Relaxed point defects in MnV2S3 (P63/mcm)

Each is one defect in a periodic cell, named by the atoms that it adds and removes. Nearby atoms may have rearranged, and its site needn't be the most stable one. Unless it was free, the lattice is the bulk crystal's, which may come from another functional.

One Mn vacancy (Mn11S36V24, net moment 3.2 μB), relaxed in r2SCAN:
71
Lattice="-9.2348 -5.3317 0 9.2348 -5.3317 0 0 0 11.8404" pbc="T T T"
V 0 -7.158 0
Mn 3.078 -5.33 0.018
V -6.212 -3.587 0
V 6.214 -3.587 0
V 0.001 -3.489 0
V -3.034 -1.752 0
V 3.036 -1.752 0
S -1.054 -8.853 1.494
S -4.121 -7.123 1.455
S 2.033 -7.131 1.489
S -7.139 -5.322 1.493
S -1.004 -5.339 1.455
S 5.16 -5.338 1.489
S -4.107 -3.531 1.454
S 2.044 -3.526 1.49
S -1.039 -1.818 1.494
Mn 0.001 0 2.753
Mn -3.078 -5.331 2.943
V -3.074 -8.865 2.958
V -6.152 -7.084 2.951
V -0.021 -7.118 2.951
Mn 3.079 -5.332 2.97
V -6.139 -3.568 2.958
V -0.02 -3.561 2.958
V -3.06 -1.792 2.951
S 1.02 -8.881 4.418
S -2.039 -7.111 4.446
S 4.13 -7.123 4.439
S -5.138 -5.341 4.447
S 1.002 -5.346 4.439
S 7.183 -5.34 4.418
S -2.056 -3.542 4.447
S 4.104 -3.525 4.438
S 1.034 -1.773 4.418
V 0 -7.123 5.92
Mn -3.077 -5.332 5.924
Mn 3.079 -5.33 5.916
V -6.168 -3.561 5.92
V 6.169 -3.561 5.92
V 0 -3.54 5.92
V -3.065 -1.769 5.92
V 3.066 -1.77 5.92
Mn 0 0 5.92
S -1.019 -8.881 7.422
S -4.129 -7.123 7.402
S 2.04 -7.111 7.393
S -7.181 -5.339 7.422
S -1.001 -5.346 7.402
S 5.139 -5.341 7.394
S -4.103 -3.525 7.402
S 2.057 -3.542 7.394
S -1.033 -1.773 7.423
V 3.075 -8.864 8.883
V 0.024 -7.118 8.889
V 6.153 -7.085 8.89
Mn -3.078 -5.331 8.871
Mn 3.079 -5.332 8.897
V 0.021 -3.561 8.883
V 6.141 -3.569 8.882
V 3.06 -1.791 8.89
Mn 0.001 0.001 9.087
S 1.056 -8.854 10.347
S 7.141 -5.323 10.347
S 1.04 -1.818 10.346
S -2.031 -7.131 10.351
S 4.123 -7.123 10.386
S -5.159 -5.338 10.352
S 1.005 -5.339 10.386
S -2.043 -3.526 10.352
S 4.109 -3.531 10.385
Mn -3.076 -5.333 11.823
